Relaxed surfaces of Ga4Se3S (P63mc)

Miller indices refer to the conventional cell with roughly a = 3.8 Å, c = 34.5 Å. A slab's termination, or an adsorbate's site, needn't be the most stable one. Unless it was free, the lattice is the bulk crystal's, which may come from another functional.

A (0001) slab (8 Ga, 2 S and 6 Se atoms), relaxed in r2SCAN+rVV10 with the first 10 atoms held:
16
Lattice="3.712 0 0 -1.856 3.2147 0 0 0 42.5978" pbc="T T F"
Se 0 0 11.753
Se 0 2.143 15.053
Ga 0 0 16.228
Ga 0 0 18.664
S 0 2.143 19.675
Se 0 0 22.923
Ga 0 2.143 24.098
Ga 0 2.143 26.528
Se 0 0 27.706
Se 1.856 1.072 31.006
Se 0 0 6.971
Ga 1.856 1.072 8.148
Ga 1.856 1.072 10.578
Ga 0 0 32.182
Ga 0 0 34.618
S 1.856 1.072 35.629

A (1 0 -1 14) slab (48 Ga, 12 S and 36 Se atoms), relaxed in r2SCAN+rVV10 with the first 48 atoms held:
96
Lattice="3.712 0 0 0 55.1682 0 0 0 28.6004" pbc="T T F"
Se 1.856 27.309 11.928
Ga 1.856 43.03 11.87
S 1.856 35.227 11.98
Ga 0 47.058 11.993
Se 0 13.018 12.151
Se 1.856 40.603 12.151
Ga 1.856 1.279 12.267
Se 0 21.03 12.334
Ga 0 28.863 12.267
Se 1.856 48.614 12.334
Ga 0 5.31 12.394
Ga 1.856 32.894 12.394
Ga 1.856 14.572 12.49
Se 1.856 54.019 12.548
S 1.856 6.769 12.599
Ga 0 18.6 12.613
Ga 0 40.408 13.729
Se 0 24.687 13.787
S 0 32.604 13.839
Ga 1.856 44.436 13.852
Se 1.856 10.396 14.01
Se 0 37.98 14.01
Ga 1.856 26.24 14.126
Ga 0 53.825 14.126
Se 1.856 18.407 14.194
Se 0 45.991 14.194
Ga 1.856 2.687 14.254
Ga 0 11.95 14.349
Ga 0 30.272 14.254
Se 0 51.397 14.407
S 0 4.146 14.458
Ga 1.856 15.978 14.472
Se 1.856 22.064 15.646
Ga 1.856 37.785 15.588
S 1.856 29.982 15.698
Ga 0 41.813 15.712
Se 0 7.773 15.869
Se 1.856 35.357 15.869
Ga 0 23.618 15.985
Ga 1.856 51.202 15.985
Ga 0 0.065 16.113
Se 0 15.785 16.053
Ga 1.856 27.649 16.113
Se 1.856 43.369 16.053
Ga 1.856 9.327 16.208
S 1.856 1.524 16.318
Ga 0 13.355 16.331
Se 1.856 48.774 16.266
Se 0 7.373 7.237
Se 1.856 32.479 8.013
Se 0 18.191 8.223
Ga 1.856 6.691 8.467
Se 1.856 46.311 8.557
Se 1.856 4.267 8.859
Ga 0 33.519 9.171
Ga 1.856 19.222 9.369
Ga 0 45.707 9.831
Se 0 29.876 10.042
Se 1.856 15.587 10.254
Se 0 43.283 10.316
Ga 0 3.943 10.403
Ga 1.856 31.457 10.372
Ga 0 17.153 10.596
Ga 0 35.478 10.566
Se 0 1.503 10.676
Ga 1.856 8.148 10.715
S 0 9.39 10.761
Ga 1.856 21.16 10.777
S 0 27.425 17.536
Ga 0 35.063 17.451
Ga 1.856 39.158 17.586
Ga 0 49.526 17.644
Se 0 32.528 17.736
Se 0 19.36 17.801
Ga 1.856 20.781 17.769
Se 1.856 4.958 17.94
Ga 0 6.364 17.87
Se 1.856 13.131 17.923
Ga 0 25.088 17.904
Se 0 40.705 17.926
Ga 1.856 52.667 17.977
Ga 1.856 10.688 18.194
S 0 54.13 18.162
Ga 1.856 33.336 19.072
S 1.856 24.815 19.282
Ga 0 36.404 19.524
Se 0 10.337 19.728
Ga 1.856 22.501 19.789
Se 1.856 38.004 19.764
Ga 0 50.386 19.906
Ga 0 7.909 20.12
S 1.856 51.8 20.167
S 0 22.068 20.942
Se 1.856 7.261 21.363
Ga 1.856 33.989 21.39
Se 0 35.51 21.846
